Relaxed structures from a DFT study of Mg on Si's site at the 30° Shockley partial in Si (Fd-3m)

They can include metastable forms and reference structures, such as a clean host or a free molecule. Learned potentials proposed many of the starting structures, and made any amorphous part.

The defect in the dipole's cell (MgSi575, charge +2), relaxed in r2SCAN:
576
Lattice="20.5541 -18.8822 0.9265 19.5229 18.8822 -0.7957 0 0 15.3992" pbc="T T T"
Si 11.984 6.637 -0.261
Si 11.994 9.015 -0.305
Si 27.566 9.833 -0.28
Si 25.38 6.683 -0.185
Si 25.36 9.032 -0.196
Si 14.232 9.798 -0.197
Si 14.258 12.166 -0.177
Si 16.552 3.527 -0.079
Si 23.227 3.534 -0.068
Si 16.5 5.884 -0.147
Si 23.172 5.889 -0.129
Si 18.724 6.665 -0.122
Si 18.704 9.023 -0.141
Si 20.926 9.807 -0.141
Si 20.935 12.166 -0.114
Si 16.496 12.947 -0.119
Si 23.153 12.954 -0.144
Si 23.188 15.31 -0.076
Si 21.022 2.741 -0.041
Si 16.554 15.308 -0.048
Si 18.792 16.104 -0.028
Si 12.38 -0.41 0.143
Si 18.929 -0.398 0.087
Si 25.545 -0.408 0.121
Si 14.554 0.386 0.074
Si 21.137 0.387 0.07
Si 27.684 0.43 0.089
Si 23.535 -3.547 0.238
Si 19.059 -2.752 0.19
Si 12.424 -2.777 0.266
Si 25.758 -2.762 0.293
Si 28.09 -6.689 0.436
Si 10.288 -6.028 0.427
Si 10.282 -3.72 0.43
Si 8.046 -6.717 0.542
Si 30.345 -5.939 0.58
Si 30.372 -3.581 0.558
Si 5.871 -2.768 0.659
Si 32.609 -2.753 0.846
Si 5.947 -0.388 0.838
Si 3.78 0.411 0.929
Si 39.524 -0.408 1.048
Si 37.323 0.394 1.092
Si 4.057 2.764 1.159
Si 6.326 3.525 1.243
Si 32.789 -0.397 1.26
Si 6.372 5.888 1.326
Si 33.103 3.607 1.411
Si 33.129 5.947 1.463
Si 8.623 6.632 1.531
Si 30.899 2.859 1.616
Si 28.698 6.715 1.583
Si 28.688 9.058 1.612
Si 10.884 9.79 1.613
Si 9.182 -0.62 1.714
Si 10.949 2.691 1.684
Si 13.136 5.871 1.69
Si 26.496 5.915 1.731
Si 15.357 9.021 1.74
Si 24.248 9.808 1.738
Si 13.175 3.509 1.77
Si 26.533 3.562 1.786
Si 19.841 5.881 1.811
Si 15.367 6.659 1.764
Si 22.057 6.667 1.797
Si 22.034 9.022 1.78
Si 17.587 9.804 1.782
Si 17.604 12.165 1.808
Si 24.249 12.158 1.763
Si 19.831 12.952 1.819
Si 17.681 2.741 1.869
Si 24.342 2.746 1.859
Si 19.897 3.525 1.873
Si 19.882 15.311 1.891
Si 22.105 16.11 1.87
Si 15.603 -0.401 2.046
Si 22.232 -0.406 2.018
Si 28.799 -0.394 1.978
Si 11.245 0.366 2.041
Si 17.809 0.388 2.011
Si 24.414 0.39 2.009
Si 17.948 -16.12 2.079
Si 20.176 -15.323 2.066
Si 20.233 -12.965 2.147
Si 20.179 -3.541 2.127
Si 15.731 -2.755 2.134
Si 22.395 -2.76 2.141
Si 15.817 -12.159 2.194
Si 22.464 -12.183 2.169
Si 15.821 -9.808 2.224
Si 22.484 -9.823 2.204
Si 18.037 -9.029 2.193
Si 18.016 -6.674 2.185
Si 24.708 -6.687 2.241
Si 13.573 -5.904 2.24
Si 20.233 -5.896 2.181
Si 13.53 -3.55 2.192
Si 30.866 0.603 2.249
Si 11.387 -9.062 2.335
Si 24.717 -9.049 2.257
Si 26.94 -5.907 2.328
Si 26.902 -3.543 2.254
Si 9.167 -2.88 2.322
Si 29.125 -2.727 2.342
Si 29.2 -9.871 2.422
Si 11.375 -6.722 2.362
Si 31.47 -6.725 2.518
Si 6.938 -5.948 2.485
Si 6.956 -3.61 2.534
Si 33.705 -5.929 2.674
Si 33.757 -3.562 2.749
Si 7.248 0.367 2.691
Si 36.015 -2.784 2.815
Si 2.707 -0.403 2.843
Si 0.514 0.4 2.89
Si 36.276 -0.425 3.019
Si 34.109 0.377 3.098
Si 7.473 2.704 3.152
Si 34.193 2.759 3.282
Si 32.026 6.722 3.406
Si 9.745 3.424 3.542
Si 29.786 3.718 3.503
Si 9.751 5.814 3.489
Si 29.786 6.029 3.518
Si 11.99 6.624 3.596
Si 12 8.999 3.559
Si 27.579 9.822 3.562
Si 14.32 2.731 3.736
Si 27.651 2.768 3.698
Si 16.495 5.878 3.705
Si 23.177 5.89 3.72
Si 18.72 6.662 3.73
Si 25.384 6.691 3.662
Si 18.704 9.022 3.709
Si 25.363 9.041 3.652
Si 14.233 9.797 3.658
Si 20.926 9.808 3.709
Si 14.259 12.166 3.682
Si 20.94 12.168 3.734
Si 16.496 12.945 3.738
Si 23.16 12.958 3.703
Si 21.023 2.743 3.81
Si 16.546 3.52 3.776
Si 23.228 3.535 3.781
Si 16.552 15.306 3.814
Si 23.208 15.316 3.768
Si 18.786 16.104 3.83
Si 18.941 -0.398 3.941
Si 25.519 -0.406 3.946
Si 21.134 0.389 3.934
Si 27.689 0.396 3.871
Si 21.267 -16.116 3.986
Si 16.875 -15.316 4.027
Si 23.509 -15.323 4.016
Si 19.06 -2.752 4.042
Si 14.449 0.382 3.959
Si 16.914 -12.958 4.101
Si 23.572 -12.964 4.097
Si 19.134 -12.173 4.081
Si 19.145 -9.815 4.115
Si 21.369 -9.037 4.125
Si 21.352 -6.679 4.115
Si 16.905 -5.893 4.111
Si 16.851 -3.54 4.061
Si 23.526 -3.546 4.089
Si 12.418 -2.773 4.124
Si 25.745 -2.754 4.138
Si 12.231 -0.427 4.05
Si 25.814 -12.193 4.167
Si 12.508 -9.828 4.232
Si 25.842 -9.825 4.195
Si 14.714 -9.026 4.159
Si 14.694 -6.676 4.154
Si 23.578 -5.903 4.15
Si 28.083 -9.051 4.317
Si 28.095 -6.672 4.275
Si 10.245 -5.909 4.283
Si 10.225 -3.548 4.293
Si 30.347 -3.469 4.319
Si 8.043 -6.714 4.39
Si 30.335 -5.86 4.376
Si 5.911 -2.787 4.501
Si 6.121 -0.426 4.628
Si 32.632 -2.745 4.659
Si 3.909 0.393 4.736
Si 30.933 0.611 4.708
Si 39.496 -0.409 4.937
Si 32.986 -0.41 4.998
Si 37.307 0.397 4.992
Si 4.076 2.756 4.999
Si 6.34 3.518 5.077
Si 33.134 3.619 5.225
Si 6.381 5.885 5.167
Si 30.934 2.874 5.33
Si 33.141 5.957 5.306
Si 8.628 6.638 5.374
Si 10.875 9.829 5.447
Si 13.13 5.853 5.547
Si 28.69 6.748 5.471
Si 28.685 9.081 5.481
Si 10.921 2.676 5.55
Si 13.16 3.489 5.627
Si 26.538 3.561 5.617
Si 26.497 5.916 5.577
Si 15.361 6.651 5.616
Si 22.059 6.667 5.646
Si 15.357 9.014 5.591
Si 22.034 9.022 5.63
Si 17.587 9.799 5.633
Si 24.245 9.813 5.585
Si 24.244 12.16 5.616
Si 28.997 -0.366 5.691
Si 17.688 2.743 5.72
Si 24.346 2.749 5.71
Si 19.902 3.527 5.726
Si 19.844 5.883 5.661
Si 17.609 12.16 5.658
Si 19.836 12.951 5.669
Si 19.891 15.31 5.737
Si 22.116 16.11 5.713
Si 17.953 -16.116 5.938
Si 20.178 -15.317 5.925
Si 15.638 -0.4 5.864
Si 22.246 -0.402 5.876
Si 17.835 0.391 5.853
Si 24.436 0.394 5.861
Si 20.236 -12.958 6
Si 22.465 -12.174 6.022
Si 15.828 -12.149 6.039
Si 18.042 -9.023 6.045
Si 18.019 -6.669 6.039
Si 20.236 -5.891 6.034
Si 13.537 -3.551 6.043
Si 20.182 -3.536 5.981
Si 15.738 -2.754 5.98
Si 22.397 -2.756 5.995
Si 11.091 0.347 5.991
Si 15.826 -9.8 6.075
Si 22.489 -9.813 6.054
Si 24.723 -9.036 6.108
Si 24.72 -6.671 6.088
Si 13.579 -5.903 6.083
Si 26.925 -3.515 6.091
Si 11.389 -9.057 6.16
Si 11.38 -6.72 6.163
Si 26.955 -5.884 6.17
Si 29.16 -2.695 6.165
Si 29.201 -9.861 6.266
Si 31.448 -6.668 6.34
Si 6.932 -5.95 6.338
Si 9.141 -2.869 6.298
Si 6.938 -3.613 6.413
Si 33.694 -5.911 6.523
Si 33.736 -3.543 6.599
Si 2.766 -0.403 6.65
Si 7.084 0.396 6.643
Si 35.996 -2.772 6.668
Si 0.569 0.4 6.715
Si 36.181 -0.408 6.901
Si 9.137 -0.617 6.955
Si 33.991 0.425 6.979
Si 7.443 2.723 7.022
Si 34.166 2.789 7.134
Si 32.034 6.734 7.25
Si 29.839 3.603 7.303
Si 9.743 5.824 7.34
Si 29.825 5.952 7.348
Si 9.728 3.437 7.398
Si 11.983 6.637 7.439
Si 11.993 9.016 7.393
Si 27.565 9.842 7.414
Si 27.666 2.784 7.526
Si 25.376 6.698 7.5
Si 25.358 9.044 7.497
Si 14.231 9.8 7.503
Si 14.257 12.168 7.523
Si 27.839 0.432 7.588
Si 14.333 2.731 7.584
Si 16.552 3.527 7.625
Si 23.235 3.532 7.633
Si 16.5 5.884 7.555
Si 23.176 5.889 7.572
Si 18.724 6.665 7.581
Si 18.705 9.023 7.562
Si 20.927 9.808 7.56
Si 20.936 12.166 7.588
Si 16.496 12.947 7.582
Si 23.153 12.954 7.557
Si 23.188 15.311 7.625
Si 25.642 -0.39 7.75
Si 21.029 2.742 7.663
Si 16.555 15.309 7.654
Si 18.794 16.105 7.674
Si 21.283 -16.114 7.832
Si 12.378 -0.41 7.846
Si 18.944 -0.395 7.808
Si 14.551 0.385 7.781
Si 21.159 0.389 7.801
Si 16.865 -15.311 7.88
Si 23.523 -15.323 7.857
Si 23.579 -12.963 7.942
Si 19.135 -12.17 7.932
Si 16.853 -3.531 7.914
Si 23.546 -3.532 7.936
Si 19.065 -2.749 7.898
Si 16.914 -12.952 7.951
Si 25.821 -12.194 8.012
Si 19.151 -9.811 7.966
Si 25.846 -9.824 8.042
Si 14.714 -9.023 8.009
Si 21.375 -9.029 7.976
Si 14.689 -6.673 8.007
Si 21.364 -6.67 7.964
Si 16.902 -5.886 7.963
Si 23.591 -5.891 7.999
Si 12.423 -2.776 7.967
Si 25.772 -2.742 7.98
Si 12.499 -9.803 8.081
Si 28.094 -6.663 8.123
Si 10.288 -6.026 8.126
Si 10.282 -3.719 8.13
Si 28.085 -9.045 8.164
Si 8.045 -6.71 8.239
Si 30.329 -5.843 8.227
Si 30.335 -3.447 8.175
Si 5.872 -2.769 8.36
Si 32.608 -2.727 8.519
Si 5.945 -0.389 8.54
Si 3.778 0.412 8.633
Si 39.538 -0.409 8.763
Si 37.34 0.397 8.814
Si 32.882 -0.38 8.892
Si 4.057 2.765 8.86
Si 6.326 3.529 8.943
Si 6.373 5.893 9.024
Si 33.129 3.634 9.094
Si 33.145 5.971 9.156
Si 8.623 6.642 9.227
Si 30.905 2.957 9.254
Si 28.701 6.754 9.277
Si 28.688 9.086 9.311
Si 10.876 9.823 9.291
Si 9.179 -0.621 9.412
Si 10.947 2.692 9.384
Si 26.541 3.603 9.433
Si 13.135 5.873 9.388
Si 26.503 5.945 9.409
Si 15.355 9.024 9.441
Si 24.251 9.808 9.439
Si 28.878 -0.362 9.544
Si 13.172 3.51 9.47
Si 19.844 5.882 9.512
Si 15.366 6.662 9.464
Si 22.06 6.668 9.497
Si 22.037 9.022 9.48
Si 17.586 9.806 9.483
Si 17.603 12.167 9.51
Si 24.25 12.157 9.464
Si 19.83 12.953 9.521
Si 17.686 2.743 9.57
Si 24.369 2.754 9.561
Si 19.902 3.526 9.576
Si 19.88 15.312 9.594
Si 22.104 16.109 9.572
Si 22.342 -0.391 9.725
Si 11.241 0.366 9.741
Si 17.812 0.391 9.718
Si 24.577 0.404 9.708
Si 30.937 0.675 9.678
Si 17.959 -16.115 9.78
Si 20.185 -15.319 9.769
Si 20.239 -12.96 9.848
Si 20.204 -3.525 9.831
Si 15.733 -2.753 9.836
Si 15.605 -0.4 9.751
Si 22.469 -12.176 9.87
Si 15.832 -12.143 9.89
Si 15.831 -9.794 9.923
Si 22.491 -9.815 9.904
Si 18.048 -9.016 9.893
Si 18.029 -6.662 9.885
Si 24.721 -6.671 9.939
Si 13.576 -5.898 9.94
Si 20.249 -5.882 9.882
Si 13.531 -3.546 9.893
Si 26.926 -3.517 9.945
Si 22.431 -2.746 9.85
Si 11.393 -9.05 10.035
Si 24.724 -9.037 9.956
Si 26.954 -5.885 10.023
Si 9.166 -2.88 10.022
Si 29.144 -2.685 10.037
Si 29.199 -9.858 10.116
Si 11.378 -6.714 10.062
Si 31.452 -6.678 10.178
Si 6.939 -5.95 10.187
Si 6.956 -3.612 10.236
Si 33.696 -5.916 10.365
Si 33.739 -3.551 10.434
Si 7.248 0.368 10.391
Si 36.004 -2.781 10.511
Si 2.708 -0.404 10.55
Si 0.513 0.399 10.604
Si 36.263 -0.425 10.733
Si 34.081 0.381 10.808
Si 7.473 2.706 10.851
Si 34.187 2.763 10.976
Si 32.044 6.744 11.102
Si 9.744 3.429 11.241
Si 29.81 3.789 11.174
Si 9.75 5.819 11.185
Si 29.801 6.084 11.211
Si 11.992 9.019 11.243
Si 11.986 6.639 11.287
Si 27.582 9.822 11.27
Si 27.889 0.586 11.418
Si 14.32 2.733 11.434
Si 27.658 2.895 11.36
Si 16.495 5.88 11.404
Si 23.184 5.89 11.418
Si 18.72 6.664 11.429
Si 25.393 6.686 11.36
Si 18.704 9.023 11.408
Si 25.367 9.036 11.353
Si 14.229 9.805 11.354
Si 20.927 9.809 11.408
Si 14.249 12.175 11.377
Si 20.941 12.168 11.434
Si 16.489 12.949 11.437
Si 23.162 12.956 11.404
Si 21.036 2.745 11.508
Si 16.546 3.522 11.474
Si 23.242 3.536 11.479
Si 16.539 15.31 11.514
Si 23.209 15.314 11.469
Si 18.777 16.104 11.53
Si 18.972 -0.394 11.63
Si 21.18 0.392 11.618
Si 21.267 -16.116 11.691
Si 16.874 -15.315 11.724
Si 23.51 -15.322 11.717
Si 19.07 -2.748 11.741
Si 12.227 -0.427 11.749
Si 25.719 -0.367 11.702
Si 14.442 0.384 11.656
Si 16.915 -12.955 11.801
Si 23.572 -12.963 11.798
Si 19.136 -12.169 11.781
Si 19.152 -9.808 11.815
Si 21.377 -9.026 11.825
Si 21.369 -6.664 11.815
Si 16.913 -5.886 11.81
Si 16.86 -3.534 11.759
Si 23.577 -3.517 11.798
Si 12.417 -2.772 11.824
Si 25.815 -12.19 11.867
Si 12.518 -9.81 11.932
Si 25.843 -9.823 11.894
Si 14.723 -9.015 11.858
Si 14.701 -6.667 11.854
Si 23.6 -5.883 11.852
Si 25.821 -2.732 11.86
Si 28.083 -9.045 12.016
Si 28.095 -6.663 11.976
Si 10.245 -5.908 11.984
Si 10.224 -3.547 11.994
Si 30.343 -3.47 12.041
Si 8.044 -6.715 12.095
Si 30.335 -5.859 12.067
Si 30.915 0.712 12.053
Si 5.912 -2.788 12.202
Si 6.125 -0.427 12.328
Si 32.619 -2.76 12.359
Si 3.915 0.393 12.437
Si 39.475 -0.409 12.645
Si 32.876 -0.416 12.681
Si 37.275 0.394 12.709
Si 4.077 2.756 12.699
Si 6.34 3.518 12.776
Si 33.122 3.609 12.918
Si 6.381 5.885 12.865
Si 30.904 2.867 12.996
Si 33.133 5.952 13.006
Si 8.628 6.638 13.073
Si 10.875 9.827 13.144
Si 10.921 2.679 13.248
Si 13.126 5.861 13.24
Si 28.7 6.732 13.187
Si 28.689 9.07 13.19
Si 13.158 3.494 13.322
Si 26.543 3.562 13.334
Si 26.501 5.915 13.284
Si 15.36 6.654 13.313
Si 22.061 6.667 13.343
Si 15.354 9.017 13.287
Si 22.035 9.021 13.328
Si 17.586 9.801 13.331
Si 24.249 9.805 13.288
Si 24.246 12.154 13.317
Si 17.689 2.744 13.414
Si 24.351 2.754 13.413
Si 19.904 3.527 13.42
Si 19.846 5.883 13.358
Si 17.607 12.162 13.355
Si 19.834 12.951 13.366
Si 19.888 15.31 13.434
Si 22.114 16.109 13.411
Si 17.837 0.391 13.533
Si 17.939 -16.119 13.641
Si 20.169 -15.321 13.626
Si 15.638 -0.4 13.553
Si 22.282 -0.4 13.561
Mg 29.133 -0.433 13.604
Si 24.487 0.401 13.556
Si 20.229 -12.963 13.701
Si 15.823 -12.155 13.738
Si 22.459 -12.179 13.721
Si 18.042 -9.024 13.744
Si 18.021 -6.669 13.737
Si 20.24 -5.889 13.732
Si 13.537 -3.551 13.741
Si 20.191 -3.533 13.677
Si 15.737 -2.754 13.676
Si 22.411 -2.753 13.692
Si 11.09 0.348 13.69
Si 15.824 -9.803 13.774
Si 22.484 -9.82 13.754
Si 24.717 -9.048 13.808
Si 24.715 -6.686 13.792
Si 13.579 -5.904 13.783
Si 26.957 -3.54 13.827
Si 11.391 -9.059 13.863
Si 11.38 -6.722 13.864
Si 26.947 -5.907 13.883
Si 29.2 -9.861 13.965
Si 31.446 -6.673 14.041
Si 6.933 -5.952 14.042
Si 9.141 -2.869 13.999
Si 29.238 -2.922 14.008
Si 6.939 -3.615 14.115
Si 33.689 -5.913 14.225
Si 33.728 -3.544 14.305
Si 2.766 -0.404 14.346
Si 7.087 0.397 14.342
Si 35.982 -2.772 14.371
Si 0.569 0.398 14.41
Si 36.099 -0.402 14.601
Si 9.139 -0.617 14.656
Si 33.866 0.416 14.698
Si 7.445 2.724 14.721
Si 34.129 2.775 14.841
Si 29.834 3.514 15.042
Si 9.743 5.824 15.039
Si 32.023 6.712 14.955
Si 9.73 3.437 15.097
Si 29.827 5.888 15.058
Si 14.332 2.733 15.28
Si 27.635 2.763 15.261
Si 21.279 -16.117 15.531
Si 16.839 -15.324 15.579
Si 23.52 -15.327 15.556
Si 23.575 -12.968 15.641
Si 19.124 -12.179 15.632
Si 16.848 -3.536 15.609
Si 16.9 -12.963 15.653
Si 25.818 -12.203 15.712
Si 19.143 -9.819 15.665
Si 25.841 -9.836 15.743
Si 14.707 -9.034 15.709
Si 21.367 -9.039 15.676
Si 14.684 -6.681 15.706
Si 21.354 -6.68 15.664
Si 16.898 -5.892 15.66
Si 23.58 -5.906 15.699
Si 12.492 -9.82 15.782
Si 28.08 -9.066 15.869
